Relaxed point defects in ZrN2Li2 (P-3m1)

Each is one defect in a periodic cell, named by the atoms that it adds and removes. Nearby atoms may have rearranged, and its site needn't be the most stable one. Unless it was free, the lattice is the bulk crystal's, which may come from another functional.

One N vacancy (Li32N31Zr16), relaxed in r2SCAN:
79
Lattice="1.6395 8.519 -5.4275 1.6395 8.519 5.4275 8.1974 -2.8397 5.4275" pbc="T T T"
Li 1.64 6.65 -3.361
Li 3.338 9.429 -3.33
Li 1.633 4.776 -2.107
Li 3.264 7.566 -2.082
N 3.266 3.779 -1.233
N 1.64 6.629 -1.216
N 4.909 6.623 -1.224
N 3.283 9.465 -1.22
Zr 1.729 2.891 -0.086
Zr 3.292 5.705 0.01
Zr 6.565 5.683 -0.008
Zr 4.889 8.522 0.009
Zr 3.274 11.356 0.01
Zr 6.551 11.383 0.008
Zr 4.936 14.181 0.008
N 3.271 1.902 1.207
N 1.643 4.721 1.207
N 4.928 4.738 1.212
N 8.212 4.741 1.199
N 3.289 7.569 1.222
N 6.573 7.58 1.199
N 4.916 10.409 1.218
N 8.194 10.399 1.202
N 6.55 13.247 1.22
N 3.275 13.251 1.218
N 4.905 16.095 1.202
Li 4.918 0.946 2.082
Li 3.275 3.784 2.074
Li 6.566 3.817 2.081
Li 1.639 6.626 2.082
Li 4.95 6.617 2.081
Li 8.139 6.592 2.096
Li 3.262 9.474 2.091
Li 6.578 9.454 2.067
Li 9.835 9.535 2.098
Li 4.902 12.295 2.089
Li 8.19 12.295 2.079
Li 6.545 15.143 2.079
Li 4.887 -0.966 3.316
Li 3.275 1.912 3.344
Li 6.563 1.936 3.319
Li 1.654 4.72 3.344
Li 4.916 4.731 3.338
Li 8.213 4.724 3.346
Li 3.318 7.555 3.319
Li 6.558 7.59 3.346
Li 4.952 10.385 3.32
Li 8.184 10.403 3.345
Li 6.556 13.251 3.341
Li 9.841 7.575 3.398
N 6.57 -1.886 4.218
N 4.931 0.943 4.191
N 8.199 0.935 4.223
N 3.285 3.789 4.211
N 6.557 3.791 4.207
N 1.643 6.638 4.191
N 4.922 6.623 4.207
N 8.199 6.627 4.204
N 3.269 9.473 4.223
N 6.561 9.464 4.211
N 9.839 9.469 4.208
N 8.191 12.298 4.204
Zr 6.471 0.051 5.336
Zr 1.64 8.419 5.336
Zr 8.2 2.837 5.429
Zr 6.561 5.681 5.415
Zr 9.824 5.679 5.428
Zr 4.917 8.523 5.429
Zr 8.19 8.508 5.428
Zr 9.825 11.332 5.436
Zr 6.587 11.357 5.438
N 8.198 4.73 6.645
N 6.556 7.574 6.645
N 9.834 7.571 6.647
N 8.199 10.423 6.65
Li 8.206 6.631 7.512
Li 9.836 9.446 7.518
Li 8.165 4.715 8.744
Li 9.836 7.572 8.798
